Relaxed point defects in B2Ti (I41/amd)

Each is one defect in a periodic cell, named by the atoms that it adds and removes. Nearby atoms may have rearranged, and its site needn't be the most stable one. Unless it was free, the lattice is the bulk crystal's, which may come from another functional.

Cu in place of one Ti atom (B52CuTi25), relaxed in r2SCAN:
78
Lattice="-7.7641 1.5528 -5.2591 -1.5528 -7.7641 -5.2591 -1.5528 -7.7641 5.2591" pbc="T T T"
Ti -9.311 -6.988 -9.201
B -7.755 -5.44 -8.328
B -9.314 -8.536 -7.442
B -6.211 -5.434 -7.449
Ti -7.766 -10.088 -6.571
Ti -7.757 -6.981 -6.575
Ti -4.65 -6.989 -6.57
Ti -7.753 -3.879 -6.57
B -9.31 -11.643 -5.698
B -9.313 -8.541 -5.697
B -6.208 -8.539 -5.699
B -6.205 -5.433 -5.703
B -6.208 -2.326 -5.703
B -9.305 -13.203 -4.819
B -9.307 -10.086 -4.817
B -6.211 -10.093 -4.816
B -9.313 -6.99 -4.811
B -6.205 -6.985 -4.816
B -3.109 -6.992 -4.817
B -6.204 -3.879 -4.816
B -6.209 -0.772 -4.816
Ti -7.759 -11.641 -3.945
Ti -7.761 -8.537 -3.941
Ti -4.655 -8.54 -3.941
Ti -7.762 -5.433 -3.944
Ti -4.657 -5.436 -3.945
Cu -1.548 -5.432 -3.941
Ti -7.761 -2.329 -3.942
Ti -4.657 -2.327 -3.945
B -6.212 -13.198 -3.075
B -9.308 -10.083 -3.067
B -6.211 -10.092 -3.07
B -3.104 -10.088 -3.07
B -9.312 -6.99 -3.07
B -6.205 -6.985 -3.07
B -3.108 -6.995 -3.067
B -6.204 -3.879 -3.076
B -3.108 -3.873 -3.069
B -6.209 -0.772 -3.07
B -4.655 -13.198 -2.183
B -7.765 -10.092 -2.189
B -4.657 -10.091 -2.183
B -7.759 -6.986 -2.183
B -4.652 -6.985 -2.189
B -1.548 -6.99 -2.188
B -7.761 -3.88 -2.184
B -4.653 -3.879 -2.189
B -1.551 -3.877 -2.188
B -4.655 -0.775 -2.187
Ti -6.212 -11.646 -1.317
Ti -3.104 -11.636 -1.317
Ti -9.316 -8.535 -1.31
Ti -6.208 -8.539 -1.314
Ti -3.101 -8.543 -1.31
Ti -6.204 -5.431 -1.317
Ti -3.111 -5.435 -1.31
Ti -3.106 -2.333 -1.316
B -4.659 -13.199 -0.439
B -4.655 -10.095 -0.438
B -7.762 -6.982 -0.438
B -4.656 -6.988 -0.444
B -1.549 -6.986 -0.444
B -4.658 -3.881 -0.444
B -1.55 -3.88 -0.444
B -1.551 -0.772 -0.438
B -4.664 -11.639 0.44
B -4.655 -8.541 0.443
B -4.659 -5.434 0.443
B -1.55 -5.433 0.444
B -1.551 -2.323 0.448
Ti -3.106 -10.09 1.317
Ti -6.207 -6.986 1.314
Ti -3.102 -6.984 1.317
Ti -3.101 -3.881 1.315
B -4.654 -8.542 2.189
B -1.55 -5.433 2.187
B -3.102 -8.542 3.076
Ti -1.548 -6.994 3.942

Cu in place of one B atom (B51CuTi26), relaxed in r2SCAN:
78
Lattice="-7.7641 1.5528 -5.2591 -1.5528 -7.7641 -5.2591 -1.5528 -7.7641 5.2591" pbc="T T T"
Ti -9.314 -7.018 -9.27
B -7.629 -5.43 -8.388
B -9.312 -8.508 -7.448
B -6.176 -5.43 -7.448
Ti -7.761 -10.082 -6.577
Ti -4.654 -6.989 -6.585
Ti -7.712 -7.013 -6.546
Ti -7.713 -3.851 -6.544
B -9.302 -11.638 -5.71
B -9.312 -8.531 -5.699
B -6.206 -8.541 -5.701
B -6.206 -5.432 -5.697
B -6.202 -2.325 -5.697
B -9.288 -13.196 -4.84
B -9.306 -10.086 -4.82
B -6.208 -10.092 -4.819
B -9.314 -6.99 -4.794
B -6.204 -6.987 -4.811
B -3.128 -6.987 -4.84
B -6.202 -3.877 -4.809
B -6.2 -0.775 -4.818
Ti -7.746 -11.635 -3.951
Ti -4.67 -8.548 -3.951
Ti -1.549 -5.401 -4.011
Ti -7.76 -8.541 -3.941
Ti -7.755 -5.431 -3.92
Ti -4.669 -5.428 -3.948
Ti -7.759 -2.319 -3.938
Ti -4.655 -2.328 -3.941
B -6.192 -13.192 -3.069
B -9.311 -10.096 -3.071
B -6.208 -10.091 -3.07
B -3.105 -10.087 -3.072
B -9.317 -7.001 -3.052
B -6.224 -6.991 -3.069
B -3.234 -6.989 -3.129
B -6.208 -3.87 -3.069
B -3.107 -3.888 -3.072
B -6.204 -0.766 -3.072
B -4.651 -13.19 -2.185
B -7.757 -10.091 -2.189
B -4.66 -10.092 -2.189
B -7.765 -6.993 -2.185
B -4.687 -6.988 -2.189
Cu -1.55 -6.986 -2.198
B -7.757 -3.868 -2.185
B -4.66 -3.877 -2.189
B -1.551 -3.911 -2.189
B -4.651 -0.778 -2.189
Ti -6.205 -11.64 -1.315
Ti -3.101 -11.638 -1.312
Ti -3.15 -8.568 -1.285
Ti -9.315 -8.546 -1.311
Ti -6.211 -8.543 -1.315
Ti -6.21 -5.43 -1.326
Ti -3.151 -5.406 -1.287
Ti -3.103 -2.338 -1.318
B -4.667 -13.195 -0.45
B -7.749 -6.988 -0.45
B -1.562 -0.781 -0.451
B -4.662 -10.094 -0.438
B -4.657 -6.987 -0.438
B -4.658 -3.878 -0.442
B -1.551 -3.889 -0.44
B -1.55 -6.986 -0.297
B -4.663 -11.644 0.441
B -4.662 -8.542 0.45
B -4.66 -5.432 0.448
B -1.558 -2.333 0.439
B -1.55 -5.429 0.466
Ti -3.104 -10.1 1.321
Ti -6.194 -6.991 1.311
Ti -3.108 -6.988 1.34
Ti -3.103 -3.878 1.319
B -4.656 -8.549 2.19
B -1.546 -5.419 2.207
B -3.106 -8.551 3.074
Ti -1.55 -6.986 3.949
